Relaxed structures from a DFT study of anatase TiO2; (001) film at 0% biaxial strain

They can include metastable forms, forms that only their symmetry keeps from distorting, and reference structures, such as a clean host or a free molecule. Many lattices were held, and may come from another functional. Learned potentials proposed many of the starting structures, and made any amorphous part.

A crystal, started in the anatase structure (TiO2), relaxed in PBEsol while clamped as a (001) film:
{"group": "I4_1/amd", "origin": 2, "cell": {"a": 3.77, "c": 9.553}, "sites": [["O", "8e", 0, 0.25, 0.1675], ["Ti", "4b", 0, 0.25, 0.375]]}

A crystal, started in the anatase structure (TiO2), relaxed in r2SCAN+rVV10 while clamped as a (001) film:
{"group": "I4_1/amd", "origin": 2, "cell": {"a": 3.775, "c": 9.528}, "sites": [["O", "8e", 0, 0.25, 0.167], ["Ti", "4b", 0, 0.25, 0.375]]}

A crystal, started in the anatase structure (TiO2), relaxed in LDA while clamped as a (001) film:
{"group": "I4_1/amd", "origin": 2, "cell": {"a": 3.742, "c": 9.461}, "sites": [["O", "8e", 0, 0.25, 0.167], ["Ti", "4b", 0, 0.25, 0.375]]}
